Relaxed crystal structures

BaSrMgSi2O7 (P21), relaxed in r2SCAN:
{"group": "P2_1", "cell": {"a": 5.275, "b": 8.122, "c": 8.126, "beta": 90.91}, "sites": [["Ba", "2a", 0.0131, 0, 0.0881], ["Sr", "2a", 0.0042, 0.6662, 0.4162], ["Mg", "2a", 0.4979, 0.8335, 0.747], ["Si", "2a", 0.4446, 0.4708, 0.6016], ["Si", "2a", 0.4562, 0.1952, 0.8767], ["O", "2a", 0.2397, 0.6911, 0.1273], ["O", "2a", 0.2513, 0.9727, 0.4045], ["O", "2a", 0.2953, 0.4111, 0.4347], ["O", "2a", 0.3109, 0.0274, 0.8189], ["O", "2a", 0.3122, 0.642, 0.6613], ["O", "2a", 0.3357, 0.2551, 0.0503], ["O", "2a", 0.3492, 0.3333, 0.7404]]}

Mg2Si5N8 (Pmn21), relaxed in r2SCAN:
{"group": "Pmn2_1", "cell": {"a": 5.958, "b": 10.756, "c": 4.869}, "sites": [["Mg", "2a", 0, 0.5877, -0.0022], ["Mg", "2a", 0, 0.4135, 0.5], ["Si", "4b", 0.2493, 0.844, 0.009], ["Si", "4b", 0.25, 0.3138, 0.0167], ["Si", "2a", 0, 0.9172, 0.51], ["N", "4b", 0.224, 0.8333, 0.3671], ["N", "4b", 0.2442, 0.3031, 0.3695], ["N", "2a", 0, 0.9056, 0.8691], ["N", "2a", 0, 0.0743, 0.432], ["N", "2a", 0, 0.6014, 0.4317], ["N", "2a", 0, 0.392, 0.921]]}
